Monoclinic Ba4NaCuS6 from first principles

Ba4NaCuS6 was modelled from Ba2AgO3 (Immm; itself a constructed crystal) by replacing Ag by Na, then replacing 50% of the Na by Cu in an ordered pattern, then replacing O by S.

How was it computed?
We optimised the atoms and lattice with plane-wave r2SCAN in our DFT code, keeping the symmetry. For comparison we relaxed it with the hybrid HSE06 (our DFT code) and PBEsol (our DFT code).

Computing times, on virtual CPUs of a shared AMD EPYC server
Method | k-points | One run
r2SCAN (our DFT code) | 4×4×4 | 1.7 min on 1 CPU
PBEsol (our DFT code) | 4×4×4 | 55 s on 1 CPU
r2SCAN+D4 (our DFT code) | 4×4×4 | 57 s on 1 CPU
MN15-L (VASP) | 4×4×4 | not given
CAM-B3LYP (VASP) | 3×2×3 | not given
HSE06 (our DFT code) | 4×4×4 | 2.3 min on 4 CPUs
One run is the wall time to compute the 12-atom cell from scratch, at fixed geometry with those k-points, plus any analysis of its bands, orbitals and charges, which differs between methods.

The formation energy's elemental references include the S8 molecule.

Where are the atoms?
data_Ba4NaCuS6
_symmetry_space_group_name_H-M 'C2/m'
_symmetry_Int_Tables_number 12
_cell_length_a 6.536
_cell_length_b 16.135
_cell_length_c 6.503
_cell_angle_alpha 90
_cell_angle_beta 98.12
_cell_angle_gamma 90
loop_
_atom_site_label
_atom_site_fract_x
_atom_site_fract_y
_atom_site_fract_z
S1 0.7663 0 0.2148
S2 0 0.3341 0.5
S3 0 0.1437 0
Cu1 0 0 0
Na1 0 0.5 0.5
Ba1 0 0.1451 0.5
Ba2 0 0.3507 0

What does the calculation predict?
Band gap (eV): r2SCAN gives 0.72, HSE06 gives 1.38, PBEsol gives 0.60
Formation energy (eV/atom): r2SCAN gives −1.790, HSE06 gives −1.665, PBEsol gives −1.569
Volume per atom (Å³): r2SCAN gives 28.29, HSE06 gives 28.18, PBEsol gives 27.06
Bulk modulus (GPa): HSE06 gives 41, PBEsol gives 43

In r2SCAN the gap is indirect; the valence edge is mainly S p; the conduction edge is mainly S p and Cu d. CAM-B3LYP typically makes a semiconductor's gap 2.5 eV too wide. The hybrid CAM-B3LYP in the program VASP disagrees on the band gap, giving 4.17 eV.

What is known of its stability?
At 0 K, r2SCAN finds no imaginary vibration at the zone centre.